Relaxed structures from a DFT study of these cases:
- MoO2Cl2 adsorbed on a full inhibitor layer of tris(dimethylamino)(methyl)silane (bound by SiMe(NMe2)3 + H* → SiC5H15N2* + C2H7N; 1.8 per nm²) on amorphous Al2O3 with 7.2 OH per nm²
- the reaction O-H* + MoO2Cl2 → O-MoO2Cl* + HCl at a full inhibitor layer of tris(dimethylamino)(methyl)silane (bound by SiMe(NMe2)3 + H* → SiC5H15N2* + C2H7N; 1.8 per nm²) on amorphous Al2O3 with 7.2 OH per nm²
- the reaction O-[C5H15N2Si]* + MoO2Cl2 → O-MoOCl2(O[C5H15N2Si])* at a full inhibitor layer of tris(dimethylamino)(methyl)silane (bound by SiMe(NMe2)3 + H* → SiC5H15N2* + C2H7N; 1.8 per nm²) on amorphous Al2O3 with 7.2 OH per nm²
- MoO2Cl2 adsorbed on a full inhibitor layer of tris(dimethylamino)(methyl)silane (bound by SiMe(NMe2)3 + H* → SiC5H15N2* + C2H7N; 1.8 per nm²), less one molecule per cell, on amorphous Al2O3 with 7.2 OH per nm²
- the reaction O-H* + MoO2Cl2 → O-MoO2Cl* + HCl at a full inhibitor layer of tris(dimethylamino)(methyl)silane (bound by SiMe(NMe2)3 + H* → SiC5H15N2* + C2H7N; 1.8 per nm²), less one molecule per cell, on amorphous Al2O3 with 7.2 OH per nm²
- the reaction O-[C5H15N2Si]* + MoO2Cl2 → O-MoO2Cl* + [C5H15N2Si]Cl at a full inhibitor layer of tris(dimethylamino)(methyl)silane (bound by SiMe(NMe2)3 + H* → SiC5H15N2* + C2H7N; 1.8 per nm²), less one molecule per cell, on amorphous Al2O3 with 7.2 OH per nm²

They can include metastable forms and reference structures, such as a clean host or a free molecule. Learned potentials proposed many of the starting structures, and made any amorphous part.

A slab (Al36C10Cl2H42MoN4O63Si2), relaxed in r2SCAN+rVV10 with the first 52 atoms held:
160
Lattice="10.3634 0 0 -0.0736 10.699 0 0 0 30" pbc="T T F"
H 0.559 4.656 6
H 9.607 0.713 6.199
H 5.632 10.403 6.731
O 0.467 5.129 6.829
O 9.748 10.666 6.761
H 9.216 6.821 7.071
O 5.081 10.394 7.52
H 5.85 3.325 7.611
H 1.074 0.032 7.696
O 8.667 6.339 7.703
O 9.895 2.857 7.856
O 7.309 9.059 7.923
O 7.394 1.112 8.008
O 5.21 2.731 8.013
O 2.407 3.369 8.13
Al 9.449 4.684 8.081
Al 1.776 5.05 8.104
O 2.843 6.349 8.106
Al 8.641 10.293 8.097
O 1.708 0.529 8.281
Al 1.059 2.227 8.485
Al 5.694 1.061 8.626
O 7.882 4.029 8.639
O 9.609 8.793 8.656
Al 8.473 2.212 8.85
Al 5.698 9.097 8.78
Al 8.071 7.672 8.858
O 3.776 9.044 9.201
Al 3.864 3.176 9.336
O 0.419 4.942 9.326
O 9.387 0.712 9.424
Al 3.141 7.388 9.432
O 4.031 1.361 9.509
O 6.329 7.542 9.528
Al 2.936 10.63 9.5
O 5.972 10.427 9.972
Al 6.879 4.149 10.114
O 0.801 2.328 10.245
O 5.134 4.168 10.174
Al 10.305 8.272 10.16
O 1.593 7.613 10.329
O 9.011 7.104 10.36
O 7.605 2.534 10.503
O 2.728 4.054 10.619
Al 0.226 0.58 10.739
O 4.096 6.629 10.674
Al 0.954 4.024 10.781
O 1.936 10.629 10.955
O 7.274 5.504 11.122
Al 5.875 6.843 11.183
O 9.971 9.604 11.252
Al 4.009 4.947 11.604
Al 5.873 10.106 11.631
Al 8.894 5.932 11.704
O 10.052 4.537 11.949
Al 8.012 1.815 12.085
Al 1.993 7.265 12.081
O 9.739 1.315 12.237
O 6.379 8.448 12.196
O 4.377 10.547 12.479
O 6.857 0.567 12.555
O 2.495 5.656 12.582
O 5.232 5.98 12.627
O 0.268 7.404 12.64
Al 2.55 10.399 12.67
O 4.527 3.559 12.758
Al 10.11 9.11 12.894
O 2.712 8.549 13.058
O 7.64 3.114 13.182
O 2.327 1.402 13.37
O 8.61 5.915 13.512
O 0.873 10.225 13.544
Al 0.394 1.201 13.751
Al 3.513 2.583 13.83
Al 6.019 3.334 13.783
Al 9.669 4.339 13.809
Al 7.088 8.498 13.879
Al 5.423 0.231 13.989
O 8.84 8.592 13.956
Al 2.28 5.363 14.328
Al 5.135 6.154 14.334
O 0.324 2.914 14.351
Al 9.96 7.016 14.434
O 5.083 1.89 14.487
O 0.553 5.493 14.518
H 1.259 3.255 14.652
O 6.713 10.016 14.735
O 2.663 3.747 14.797
O 6.498 7.15 14.828
O 6.044 4.717 14.912
O 3.498 6.598 14.905
Al 2.853 8.35 14.93
O 4.142 9.746 14.872
O 9.46 0.935 15.05
Al 7.646 5.627 15.126
O 0.99 8.016 15.149
O 8.648 4.126 15.328
Al 8.058 10.648 15.708
H 4.439 9.772 15.805
Al 9.09 2.526 15.943
O 8.885 6.741 15.929
H 0.798 8.284 16.055
H 3.42 0.733 16.33
O 7.54 1.551 16.345
H 8.613 7.593 16.334
O 2.847 8.681 16.709
H 1.706 0.92 16.787
O 8.543 9.394 16.812
H 6.805 1.757 16.935
H 1.092 4.932 16.996
C 2.743 1.053 17.114
H 2.899 2.114 17.317
O 5.262 10.232 17.305
O 9.879 2.68 17.459
H 7.287 3.812 17.611
H 2.705 4.478 17.584
H 7.094 5.58 17.568
H 5.212 7.883 17.59
H 8.199 9.457 17.712
C 1.752 4.948 17.867
H 1.972 6.002 18.097
C 7.416 4.721 18.196
Si 2.683 9.161 18.202
H 0.241 9.218 18.292
N 2.973 0.278 18.365
O 5.47 1.893 18.52
N 8.77 4.892 18.641
H 4.414 6.637 18.576
C 4.925 7.607 18.601
H 0.863 7.638 18.736
Si 9.919 3.595 18.795
Mo 5.198 0.254 18.862
H 8.686 6.983 18.87
C 1.019 8.71 18.874
H 1.029 0.827 18.956
N 1.125 4.273 18.983
H 6.69 4.68 19.024
H 5.827 7.509 19.21
N 4.055 8.645 19.199
C 2.04 0.853 19.368
C 8.903 6.078 19.457
H 2.309 1.89 19.559
Cl 7.139 10.102 19.692
H 9.919 6.164 19.842
H 0.849 8.941 19.925
H 8.534 2.102 20.137
H 2.899 4.074 20.103
C 1.857 4.408 20.217
H 2.077 0.303 20.303
C 9.488 2.605 20.316
H 8.213 6.074 20.317
H 10.209 1.838 20.603
H 1.893 5.454 20.565
H 3.288 7.244 20.595
C 3.734 8.245 20.58
H 1.402 3.812 21.009
H 3.05 8.949 21.045
Cl 4.527 0.591 21.13
H 9.34 3.262 21.177
H 4.649 8.231 21.176

A slab (Al36C10Cl2H42MoN4O63Si2), relaxed in r2SCAN+rVV10 with the first 52 atoms held:
160
Lattice="10.3634 0 0 -0.0736 10.699 0 0 0 30" pbc="T T F"
H 0.559 4.656 6
H 9.607 0.713 6.199
H 5.632 10.403 6.731
O 0.467 5.129 6.829
O 9.748 10.666 6.761
H 9.216 6.821 7.071
O 5.081 10.394 7.52
H 5.85 3.325 7.611
H 1.074 0.032 7.696
O 8.667 6.339 7.703
O 9.895 2.857 7.856
O 7.309 9.059 7.923
O 7.394 1.112 8.008
O 5.21 2.731 8.013
O 2.407 3.369 8.13
Al 9.449 4.684 8.081
Al 1.776 5.05 8.104
O 2.843 6.349 8.106
Al 8.641 10.293 8.097
O 1.708 0.529 8.281
Al 1.059 2.227 8.485
Al 5.694 1.061 8.626
O 7.882 4.029 8.639
O 9.609 8.793 8.656
Al 8.473 2.212 8.85
Al 5.698 9.097 8.78
Al 8.071 7.672 8.858
O 3.776 9.044 9.201
Al 3.864 3.176 9.336
O 0.419 4.942 9.326
O 9.387 0.712 9.424
Al 3.141 7.388 9.432
O 4.031 1.361 9.509
O 6.329 7.542 9.528
Al 2.936 10.63 9.5
O 5.972 10.427 9.972
Al 6.879 4.149 10.114
O 0.801 2.328 10.245
O 5.134 4.168 10.174
Al 10.305 8.272 10.16
O 1.593 7.613 10.329
O 9.011 7.104 10.36
O 7.605 2.534 10.503
O 2.728 4.054 10.619
Al 0.226 0.58 10.739
O 4.096 6.629 10.674
Al 0.954 4.024 10.781
O 1.936 10.629 10.955
O 7.274 5.504 11.122
Al 5.875 6.843 11.183
O 9.971 9.604 11.252
Al 4.009 4.947 11.604
Al 5.866 10.114 11.636
Al 8.896 5.93 11.699
O 10.057 4.541 11.952
Al 8.008 1.816 12.09
Al 1.997 7.266 12.085
O 9.739 1.328 12.214
O 6.369 8.454 12.198
O 4.375 10.547 12.503
O 6.858 0.562 12.564
O 2.495 5.654 12.585
O 5.234 5.976 12.624
O 0.271 7.402 12.638
Al 2.547 10.402 12.671
O 4.518 3.561 12.771
Al 10.112 9.108 12.892
O 2.712 8.551 13.07
O 7.625 3.115 13.187
O 2.324 1.409 13.363
O 8.613 5.907 13.507
O 0.87 10.233 13.534
Al 0.39 1.21 13.72
Al 3.507 2.582 13.847
Al 6.009 3.334 13.793
Al 9.681 4.354 13.814
Al 7.084 8.514 13.879
O 8.835 8.584 13.938
Al 5.417 0.227 14.017
O 0.322 2.921 14.33
Al 2.28 5.357 14.332
Al 5.129 6.159 14.328
Al 9.96 7.026 14.435
O 5.08 1.891 14.501
O 0.557 5.507 14.531
H 1.246 3.25 14.665
O 2.661 3.747 14.818
O 6.495 7.155 14.813
O 6.721 10.026 14.765
O 9.403 0.949 14.946
O 6.04 4.725 14.919
O 3.492 6.595 14.902
Al 2.844 8.346 14.948
O 4.149 9.74 14.918
Al 7.642 5.625 15.096
O 0.969 8.052 15.147
O 8.648 4.123 15.346
Al 8.095 10.642 15.715
H 4.489 9.687 15.834
Al 9.143 2.511 15.903
O 8.868 6.735 15.916
H 0.711 8.461 15.983
H 8.618 7.601 16.307
O 7.654 1.513 16.493
O 2.847 8.626 16.73
O 8.724 9.377 16.727
H 3.695 0.516 16.849
O 10.214 2.581 17.242
H 7.108 1.659 17.276
H 5.179 7.357 17.256
O 5.468 9.671 17.389
H 2.004 3.709 17.51
H 2.118 0.925 17.568
H 8.424 9.311 17.643
C 3.187 0.791 17.768
H 9.565 5.277 17.858
H 4.177 6.052 17.935
H 3.588 1.736 18.131
C 4.846 6.885 18.178
H 7.913 5.652 18.345
Si 2.826 8.755 18.299
C 2.083 4.068 18.537
H 1.9 5.159 18.527
H 0.401 8.953 18.532
C 8.866 5.228 18.695
H 5.718 6.493 18.707
H 0.934 7.289 18.707
Si 9.998 2.768 18.831
N 3.31 10.448 18.815
H 3.119 3.925 18.879
N 4.174 7.876 19.047
C 1.166 8.319 18.992
H 10.032 0.334 19.131
O 6.055 0.973 19.057
N 8.692 3.861 19.145
Mo 5.536 10.034 19.07
N 1.16 3.364 19.399
H 9.227 5.891 19.5
Cl 7.442 8.759 19.54
H 8.464 0.982 19.569
C 9.538 1.158 19.65
H 1.648 0.48 19.765
C 2.673 0.227 20.029
H 6.772 4.139 19.951
H 1.061 8.4 20.074
H 3.292 6.317 20.19
C 7.761 3.768 20.251
C 3.878 7.231 20.342
H 3.167 1.123 20.407
H 7.635 2.736 20.575
H 9.797 1.092 20.71
C 1.256 3.792 20.779
H 4.815 6.975 20.84
H 2.611 10.172 20.81
H 1.05 4.869 20.901
H 3.329 7.901 20.998
H 8.084 4.368 21.117
H 2.26 3.603 21.182
H 0.542 3.249 21.403
Cl 5.108 9.937 21.427

A slab (Al36C10H42N4O61Si2), relaxed in r2SCAN+rVV10 with the first 52 atoms held:
155
Lattice="10.3634 0 0 -0.0736 10.699 0 0 0 30" pbc="T T F"
H 0.559 4.656 6
H 9.607 0.713 6.199
H 5.632 10.403 6.731
O 0.467 5.129 6.829
O 9.748 10.666 6.761
H 9.216 6.821 7.071
O 5.081 10.394 7.52
H 5.85 3.325 7.611
H 1.074 0.032 7.696
O 8.667 6.339 7.703
O 9.895 2.857 7.856
O 7.309 9.059 7.923
O 7.394 1.112 8.008
O 5.21 2.731 8.013
O 2.407 3.369 8.13
Al 9.449 4.684 8.081
Al 1.776 5.05 8.104
O 2.843 6.349 8.106
Al 8.641 10.293 8.097
O 1.708 0.529 8.281
Al 1.059 2.227 8.485
Al 5.694 1.061 8.626
O 7.882 4.029 8.639
O 9.609 8.793 8.656
Al 8.473 2.212 8.85
Al 5.698 9.097 8.78
Al 8.071 7.672 8.858
O 3.776 9.044 9.201
Al 3.864 3.176 9.336
O 0.419 4.942 9.326
O 9.387 0.712 9.424
Al 3.141 7.388 9.432
O 4.031 1.361 9.509
O 6.329 7.542 9.528
Al 2.936 10.63 9.5
O 5.972 10.427 9.972
Al 6.879 4.149 10.114
O 0.801 2.328 10.245
O 5.134 4.168 10.174
Al 10.305 8.272 10.16
O 1.593 7.613 10.329
O 9.011 7.104 10.36
O 7.605 2.534 10.503
O 2.728 4.054 10.619
Al 0.226 0.58 10.739
O 4.096 6.629 10.674
Al 0.954 4.024 10.781
O 1.936 10.629 10.955
O 7.274 5.504 11.122
Al 5.875 6.843 11.183
O 9.971 9.604 11.252
Al 4.009 4.947 11.604
Al 5.899 10.12 11.645
Al 8.892 5.935 11.693
O 10.057 4.543 11.956
Al 8.013 1.804 12.08
Al 1.983 7.269 12.085
O 9.753 1.343 12.212
O 6.368 8.438 12.193
O 4.397 10.529 12.501
O 6.948 0.504 12.564
O 2.476 5.651 12.574
O 5.232 5.966 12.619
O 0.254 7.415 12.653
Al 2.555 10.386 12.703
O 4.498 3.562 12.759
Al 10.089 9.118 12.901
O 2.717 8.529 13.076
O 7.59 3.102 13.158
O 2.29 1.432 13.315
O 8.609 5.933 13.497
O 0.867 10.226 13.539
Al 0.397 1.208 13.707
Al 3.476 2.589 13.814
Al 5.986 3.316 13.774
Al 9.69 4.367 13.799
Al 7.056 8.513 13.871
O 8.809 8.599 13.975
Al 5.281 0.193 14.088
Al 2.272 5.373 14.319
Al 5.115 6.151 14.319
O 0.303 2.912 14.38
O 5.038 1.894 14.488
O 0.548 5.517 14.53
Al 9.93 7.035 14.453
H 1.25 3.258 14.679
O 2.625 3.748 14.798
O 6.498 7.134 14.793
O 6.593 9.983 14.802
O 9.403 0.923 14.937
O 6.015 4.708 14.905
O 3.487 6.598 14.885
O 3.786 10.008 14.914
Al 7.616 5.611 15.049
Al 2.81 8.361 14.974
O 0.931 8.06 15.164
O 8.617 4.109 15.272
Al 8.045 10.634 15.681
Al 9.134 2.505 15.825
H 3.678 10.427 15.856
O 8.856 6.65 15.963
H 0.723 8.424 16.035
O 7.59 1.55 16.365
H 2.33 1.907 16.466
H 1.444 0.371 16.617
H 9.337 6.102 16.659
H 8.495 8.587 16.738
O 2.834 8.459 16.759
O 8.599 9.535 16.876
C 2.17 1.031 17.103
H 4.651 2.029 17.133
H 1.512 4.68 17.105
H 7.15 1.703 17.203
H 7.195 4.01 17.181
H 1.411 6.45 17.234
N 3.435 0.325 17.329
O 9.952 2.769 17.323
H 5.093 7.46 17.285
C 1.209 5.508 17.75
C 4.447 1.233 17.858
H 5.367 0.677 18.049
H 1.714 1.386 18.033
H 6.53 8.22 17.999
Si 3.186 9.387 18.011
N 10.147 5.383 18.086
C 7.003 4.272 18.221
C 5.513 7.86 18.208
H 6.886 5.366 18.282
H 6.03 3.838 18.487
Si 9.698 3.739 18.578
H 9.926 7.425 18.571
H 1.842 5.495 18.65
N 4.671 8.919 18.721
H 4.13 1.707 18.799
H 0.852 9.68 18.801
H 5.586 7.038 18.936
C 9.754 6.441 19.02
N 8.044 3.761 19.091
H 8.692 6.364 19.255
C 1.808 9.425 19.266
H 1.437 3.124 19.668
H 1.7 8.446 19.739
H 6.138 9.875 19.901
C 0.402 3.205 20.008
H -0.041 6.406 19.962
C 5.131 9.442 19.987
H 1.988 10.157 20.058
H 0.104 2.224 20.384
H 4.463 10.224 20.354
C 7.663 3.862 20.488
H 6.746 3.29 20.674
H 0.386 3.91 20.842
H 7.466 4.902 20.796
H 5.178 8.655 20.755
H 8.442 3.46 21.133

A slab (Al36C10Cl2H42MoN4O63Si2), relaxed in r2SCAN+rVV10 with the first 52 atoms held:
160
Lattice="10.3634 0 0 -0.0736 10.699 0 0 0 30" pbc="T T F"
H 0.559 4.656 6
H 9.607 0.713 6.199
H 5.632 10.403 6.731
O 0.467 5.129 6.829
O 9.748 10.666 6.761
H 9.216 6.821 7.071
O 5.081 10.394 7.52
H 5.85 3.325 7.611
H 1.074 0.032 7.696
O 8.667 6.339 7.703
O 9.895 2.857 7.856
O 7.309 9.059 7.923
O 7.394 1.112 8.008
O 5.21 2.731 8.013
O 2.407 3.369 8.13
Al 9.449 4.684 8.081
Al 1.776 5.05 8.104
O 2.843 6.349 8.106
Al 8.641 10.293 8.097
O 1.708 0.529 8.281
Al 1.059 2.227 8.485
Al 5.694 1.061 8.626
O 7.882 4.029 8.639
O 9.609 8.793 8.656
Al 8.473 2.212 8.85
Al 5.698 9.097 8.78
Al 8.071 7.672 8.858
O 3.776 9.044 9.201
Al 3.864 3.176 9.336
O 0.419 4.942 9.326
O 9.387 0.712 9.424
Al 3.141 7.388 9.432
O 4.031 1.361 9.509
O 6.329 7.542 9.528
Al 2.936 10.63 9.5
O 5.972 10.427 9.972
Al 6.879 4.149 10.114
O 0.801 2.328 10.245
O 5.134 4.168 10.174
Al 10.305 8.272 10.16
O 1.593 7.613 10.329
O 9.011 7.104 10.36
O 7.605 2.534 10.503
O 2.728 4.054 10.619
Al 0.226 0.58 10.739
O 4.096 6.629 10.674
Al 0.954 4.024 10.781
O 1.936 10.629 10.955
O 7.274 5.504 11.122
Al 5.875 6.843 11.183
O 9.971 9.604 11.252
Al 4.009 4.947 11.604
Al 8.886 5.937 11.678
Al 5.949 10.131 11.664
O 10.069 4.565 11.962
Al 8.055 1.76 12.051
Al 1.97 7.282 12.093
O 9.815 1.395 12.195
O 6.341 8.407 12.171
O 7.283 0.273 12.447
O 2.459 5.655 12.58
O 5.225 5.942 12.609
O 4.458 10.562 12.564
O 0.248 7.469 12.699
Al 2.566 10.363 12.725
O 4.477 3.551 12.786
Al 10.046 9.168 12.906
O 2.727 8.522 13.072
O 7.51 2.968 13.177
O 2.286 1.433 13.314
O 8.639 5.98 13.477
O 0.862 10.231 13.542
Al 0.428 1.229 13.679
Al 3.448 2.593 13.828
Al 5.949 3.256 13.816
Al 9.767 4.43 13.796
Al 7.037 8.551 13.819
O 8.792 8.677 14.05
Al 5.046 0.103 14.279
Al 2.287 5.392 14.328
Al 5.113 6.151 14.302
O 0.311 2.938 14.375
O 4.962 1.86 14.55
Al 9.933 7.089 14.468
O 0.567 5.571 14.569
H 1.268 3.279 14.699
O 6.517 7.13 14.708
O 2.6 3.754 14.825
O 6.51 9.991 14.79
O 9.413 0.936 14.888
O 6.01 4.7 14.896
O 3.499 6.601 14.894
Al 7.601 5.61 14.963
Al 2.82 8.371 15.016
O 3.622 9.977 14.997
O 8.63 4.154 15.194
O 0.937 8.088 15.226
Al 8.043 0.038 15.521
Al 9.105 2.542 15.721
O 8.81 6.648 15.978
O 7.478 1.675 16.12
H 0.842 8.177 16.182
H 1.799 1.625 16.381
H 1.089 10.658 16.353
H 3.387 10.636 16.461
H 9.266 6.045 16.663
H 6.958 1.822 16.916
H 7.643 7.467 16.92
O 2.835 8.302 16.862
C 1.662 0.712 16.963
O 8.518 9.919 17.006
H 1.414 4.686 17.111
O 9.893 2.721 17.244
H 1.227 6.439 17.243
H 3.857 2.138 17.281
N 3.002 0.221 17.383
H 7.206 4.222 17.354
Cl 6.585 7.813 17.662
H 1.049 0.95 17.827
C 1.055 5.49 17.756
C 3.763 1.325 18.006
N 9.997 5.293 18.063
Si 2.781 9.224 18.146
H 4.746 0.973 18.302
H 0.305 9.247 18.34
H 6.104 3.311 18.394
C 6.926 4.045 18.394
Si 9.658 3.615 18.559
H 9.6 7.292 18.575
O 6.665 0.448 18.72
H 1.669 5.509 18.669
H 4.092 6.897 18.723
Mo 8.033 10.249 18.744
H 6.515 4.985 18.793
H 3.22 1.695 18.877
C 9.545 6.296 19.022
C 1.152 9.219 19.03
N 8.052 3.564 19.161
O 9.268 0.63 19.321
H 8.509 6.118 19.304
N 4.035 8.929 19.28
H 1.52 3.211 19.478
C 4.181 7.512 19.619
H 1.077 8.307 19.625
H 1.042 10.065 19.713
C 0.514 3.2 19.905
H 10.155 6.317 19.938
H 5.165 7.336 20.062
H 4.065 0.102 20.261
H 0.342 2.215 20.335
H 3.422 7.187 20.349
C 7.696 3.267 20.532
Cl 7.987 8.799 20.538
C 4.141 9.746 20.482
H 6.895 2.517 20.567
H 0.498 3.939 20.71
H 5.142 9.64 20.912
H 8.549 2.865 21.076
H 7.34 4.164 21.062
H 3.411 9.449 21.25

A slab (Al36C10ClH41MoN4O63Si2), relaxed in r2SCAN+rVV10 with the first 52 atoms held:
158
Lattice="10.3634 0 0 -0.0736 10.699 0 0 0 30" pbc="T T F"
H 0.559 4.656 6
H 9.607 0.713 6.199
H 5.632 10.403 6.731
O 0.467 5.129 6.829
O 9.748 10.666 6.761
H 9.216 6.821 7.071
O 5.081 10.394 7.52
H 5.85 3.325 7.611
H 1.074 0.032 7.696
O 8.667 6.339 7.703
O 9.895 2.857 7.856
O 7.309 9.059 7.923
O 7.394 1.112 8.008
O 5.21 2.731 8.013
O 2.407 3.369 8.13
Al 9.449 4.684 8.081
Al 1.776 5.05 8.104
O 2.843 6.349 8.106
Al 8.641 10.293 8.097
O 1.708 0.529 8.281
Al 1.059 2.227 8.485
Al 5.694 1.061 8.626
O 7.882 4.029 8.639
O 9.609 8.793 8.656
Al 8.473 2.212 8.85
Al 5.698 9.097 8.78
Al 8.071 7.672 8.858
O 3.776 9.044 9.201
Al 3.864 3.176 9.336
O 0.419 4.942 9.326
O 9.387 0.712 9.424
Al 3.141 7.388 9.432
O 4.031 1.361 9.509
O 6.329 7.542 9.528
Al 2.936 10.63 9.5
O 5.972 10.427 9.972
Al 6.879 4.149 10.114
O 0.801 2.328 10.245
O 5.134 4.168 10.174
Al 10.305 8.272 10.16
O 1.593 7.613 10.329
O 9.011 7.104 10.36
O 7.605 2.534 10.503
O 2.728 4.054 10.619
Al 0.226 0.58 10.739
O 4.096 6.629 10.674
Al 0.954 4.024 10.781
O 1.936 10.629 10.955
O 7.274 5.504 11.122
Al 5.875 6.843 11.183
O 9.971 9.604 11.252
Al 4.009 4.947 11.604
Al 5.906 10.117 11.646
Al 8.887 5.938 11.69
O 10.052 4.547 11.948
Al 8.011 1.803 12.08
Al 1.978 7.27 12.084
O 9.749 1.333 12.22
O 6.381 8.44 12.203
O 4.401 10.532 12.493
O 6.954 0.496 12.58
O 2.471 5.65 12.561
O 5.237 5.965 12.616
O 0.255 7.436 12.666
Al 2.558 10.385 12.702
O 4.5 3.57 12.772
Al 10.08 9.132 12.905
O 2.73 8.528 13.061
O 7.589 3.097 13.159
O 2.289 1.431 13.308
O 8.609 5.958 13.485
O 0.872 10.223 13.542
Al 0.402 1.203 13.713
Al 3.474 2.587 13.812
Al 5.992 3.315 13.79
Al 9.695 4.386 13.787
Al 7.069 8.516 13.886
O 8.82 8.637 14.02
Al 5.267 0.193 14.084
Al 2.276 5.368 14.308
Al 5.131 6.143 14.317
O 0.29 2.911 14.367
O 5.033 1.891 14.49
O 0.555 5.52 14.511
Al 9.943 7.045 14.465
H 1.248 3.258 14.67
O 2.603 3.736 14.789
O 6.501 7.14 14.799
O 6.584 9.984 14.828
O 6.032 4.71 14.914
O 3.501 6.58 14.858
Al 2.842 8.348 14.943
O 3.78 10.012 14.902
O 9.414 0.908 14.973
Al 7.632 5.631 15.055
O 0.969 8.051 15.172
O 8.632 4.139 15.255
Al 8.042 0.045 15.668
Al 9.155 2.548 15.798
H 3.66 10.427 15.861
O 8.888 6.642 15.953
H 0.867 8.221 16.117
O 7.517 1.693 16.227
H 2.158 1.761 16.411
H 1.41 0.149 16.458
H 9.39 6.074 16.619
O 2.91 8.388 16.723
C 2.038 0.854 17.013
H 6.943 1.906 16.968
H 1.667 4.635 17.019
H 1.531 6.406 17.071
H 4.404 2.083 17.187
O 8.377 9.899 17.169
N 3.353 0.264 17.293
O 10.003 2.744 17.276
H 5.258 7.544 17.296
H 7.409 4.152 17.435
C 1.345 5.484 17.627
H 1.499 1.137 17.92
C 4.242 1.258 17.891
N 10.291 5.345 17.979
Si 3.19 9.326 17.985
H 5.194 0.796 18.145
H 10.012 7.382 18.407
C 5.42 7.753 18.353
C 7.186 4.122 18.504
H 1.985 5.529 18.521
H 6.497 7.886 18.506
Si 9.919 3.708 18.564
H 6.361 3.409 18.659
N 4.679 8.937 18.749
H 0.836 9.281 18.681
H 3.82 1.687 18.812
H 6.807 5.116 18.793
C 9.893 6.408 18.892
H 5.115 6.864 18.93
Mo 8.395 10.432 18.923
O 9.858 0.63 19.238
O 7.158 0.771 19.202
H 8.843 6.298 19.162
C 1.791 9.239 19.207
N 8.352 3.738 19.264
H 1.797 3.158 19.375
H 0.125 6.432 19.818
H 1.825 8.296 19.758
C 0.829 3.304 19.86
H 1.782 10.055 19.932
C 4.784 9.232 20.169
H 0.599 2.395 20.413
H 4.238 10.145 20.413
Cl 8.402 8.791 20.502
H 5.822 9.39 20.465
H 0.946 4.126 20.572
C 8.08 3.668 20.683
H 4.38 8.419 20.793
H 7.272 2.953 20.882
H 7.772 4.645 21.089
H 8.962 3.339 21.23
